Relaxed structures from a DFT study of the ligand transfer F* + BCl3 → Cl* + BFCl2, which hands Cl to a top Hf atom (originally bonded to 5 F and 1 O) on amorphous HfO2 with 6.7 F per nm²

They can include metastable forms and reference structures, such as a clean host or a free molecule. Learned potentials proposed many of the starting structures, and made any amorphous part.

A slab (BCl3F8H6Hf28O55), relaxed in r2SCAN+rVV10 with the first 49 atoms held:
101
Lattice="11.0452 0 0 -0.3012 10.8186 0 0 0 27.5" pbc="T T F"
H 3.936 6.808 6
O 4.147 7.473 6.655
H 0.503 1.544 7.021
H 2.618 3.776 7.005
O 1.034 0.885 7.479
O 1.971 3.436 7.627
H 6.892 8.544 7.691
O 1.544 9.102 7.869
O 9.528 8.735 8.066
Hf 3.057 7.979 8.209
H 4.377 10.627 8.22
O 2.018 6.307 8.3
O 4.565 9.685 8.312
O 6.901 8.257 8.61
Hf -0.088 9.996 8.559
O 10.165 4.413 8.75
Hf 2.333 1.742 8.914
O 4.261 1.958 8.916
Hf 1.026 4.792 8.981
H 6.879 6.044 8.958
O 9.872 0.572 9.287
O 6.962 5.309 9.578
O 7.571 2.533 9.751
Hf 8.725 8.243 9.782
O 1.72 0.124 9.932
Hf 5.617 9.168 10.042
O 1.548 3.061 10.13
Hf 8.717 4.309 10.109
O 3.958 7.954 10.117
Hf 5.618 2.347 10.356
O 9.403 6.454 10.389
O 10.53 9.066 10.431
O 5.564 0.263 10.567
Hf 8.797 1.012 10.78
O 7.66 9.826 10.836
O 0.983 5.385 10.872
O 5.046 4.194 10.951
O 6.887 7.56 10.973
O 9.74 2.813 11.215
Hf 6.206 5.764 11.69
O 1.466 8.172 11.661
Hf 0.733 10.249 11.7
Hf -0.152 6.857 11.828
Hf 0.517 3.438 11.92
O 7.726 4.499 11.956
O 4.279 2.079 12.061
O 6.846 1.814 12.203
Hf 3.387 7.977 12.179
O 5.192 9.052 12.168
O 9.97 0.186 12.245
O 0.996 1.505 12.342
O 4.191 6.144 12.366
Hf 5.143 0.303 12.648
O 10.29 5.047 12.606
O 2.791 10.19 12.564
Hf 7.385 8.711 12.746
Hf 4.022 3.963 12.801
O 9.405 8.124 12.806
O 2.039 4.122 13.184
O 6.864 6.837 13.394
O 6.689 10.452 13.539
Hf 7.376 3.175 13.621
O 5.767 4.358 13.662
O 0.435 9.901 13.715
O 0.396 6.864 13.927
Hf 10.757 1.076 13.974
O -0.057 3.155 14.239
O 2.967 8.106 14.232
O 8.795 1.761 14.291
O 4.411 0.205 14.543
O 3.778 2.791 14.545
Hf 10.283 5.137 14.59
Hf 2.226 10.121 14.749
O 8.294 4.734 14.754
Hf 10.143 8.607 14.754
O 7.89 8.68 14.919
O 1.536 1.21 15.012
Hf 1.897 3.338 15.127
Hf 7.871 0.21 15.194
O 6.465 1.815 15.229
Hf 7.494 6.619 15.256
O 9.575 10.52 15.289
O 3.29 5.229 15.4
Hf 1.898 6.87 15.407
O 9.485 6.821 15.615
F 5.477 7.171 15.727
O 0.826 5.039 15.84
Hf 4.562 1.669 15.944
O 0.941 8.626 15.858
F 5.833 10.222 16.523
F 3.281 0.009 16.608
F 5.169 3.641 16.701
Hf 4.622 5.593 16.796
F 2.824 2.683 16.877
F 6.77 5.633 16.935
F 3.158 7.141 17.048
Cl 8.249 0.161 17.859
B 6.128 10.421 17.918
Cl 5.406 1.07 18.476
F 4.221 5.357 18.63
Cl 5.88 8.935 18.864

A slab (ClF7H6Hf28O55), relaxed in r2SCAN+rVV10 with the first 49 atoms held:
97
Lattice="11.0452 0 0 -0.3012 10.8186 0 0 0 27.5" pbc="T T F"
H 3.936 6.808 6
O 4.147 7.473 6.655
H 0.503 1.544 7.021
H 2.618 3.776 7.005
O 1.034 0.885 7.479
O 1.971 3.436 7.627
H 6.892 8.544 7.691
O 1.544 9.102 7.869
O 9.528 8.735 8.066
Hf 3.057 7.979 8.209
H 4.377 10.627 8.22
O 2.018 6.307 8.3
O 4.565 9.685 8.312
O 6.901 8.257 8.61
Hf -0.088 9.996 8.559
O 10.165 4.413 8.75
Hf 2.333 1.742 8.914
O 4.261 1.958 8.916
Hf 1.026 4.792 8.981
H 6.879 6.044 8.958
O 9.872 0.572 9.287
O 6.962 5.309 9.578
O 7.571 2.533 9.751
Hf 8.725 8.243 9.782
O 1.72 0.124 9.932
Hf 5.617 9.168 10.042
O 1.548 3.061 10.13
Hf 8.717 4.309 10.109
O 3.958 7.954 10.117
Hf 5.618 2.347 10.356
O 9.403 6.454 10.389
O 10.53 9.066 10.431
O 5.564 0.263 10.567
Hf 8.797 1.012 10.78
O 7.66 9.826 10.836
O 0.983 5.385 10.872
O 5.046 4.194 10.951
O 6.887 7.56 10.973
O 9.74 2.813 11.215
Hf 6.206 5.764 11.69
O 1.466 8.172 11.661
Hf 0.733 10.249 11.7
Hf -0.152 6.857 11.828
Hf 0.517 3.438 11.92
O 7.726 4.499 11.956
O 4.279 2.079 12.061
O 6.846 1.814 12.203
Hf 3.387 7.977 12.179
O 5.192 9.052 12.168
O 9.944 0.187 12.269
O 0.975 1.497 12.355
O 4.179 6.145 12.36
O 10.298 5.041 12.612
O 2.767 10.194 12.584
Hf 5.16 0.323 12.651
Hf 7.388 8.704 12.746
Hf 4.036 3.959 12.812
O 9.403 8.12 12.822
O 2.05 4.1 13.194
O 6.859 6.836 13.389
O 6.703 10.459 13.518
Hf 7.389 3.181 13.607
O 5.776 4.398 13.65
O 0.409 9.894 13.733
O 0.402 6.855 13.934
Hf 10.732 1.061 14
O 2.973 8.088 14.233
O 8.797 1.779 14.341
O -0.043 3.142 14.254
O 3.794 2.729 14.537
O 4.442 0.119 14.55
Hf 10.303 5.13 14.597
O 8.314 4.734 14.751
Hf 10.121 8.612 14.775
Hf 2.223 10.108 14.758
O 7.854 8.662 14.925
O 1.531 1.176 15.031
O 6.404 1.911 14.976
Hf 1.919 3.296 15.131
Hf 7.782 0.234 15.188
Hf 7.488 6.593 15.244
O 3.326 5.166 15.405
Hf 1.91 6.856 15.406
O 9.507 10.513 15.357
O 9.482 6.818 15.62
O 0.857 5.024 15.839
F 5.47 7.107 15.764
Hf 4.633 1.608 15.915
O 0.954 8.608 15.865
F 3.353 0.015 16.638
F 6.422 0.176 16.724
F 5.221 3.532 16.761
Hf 4.635 5.503 16.803
F 2.88 2.629 16.864
F 6.775 5.556 16.911
F 3.188 7.081 17.038
Cl 4.165 5.231 19.088
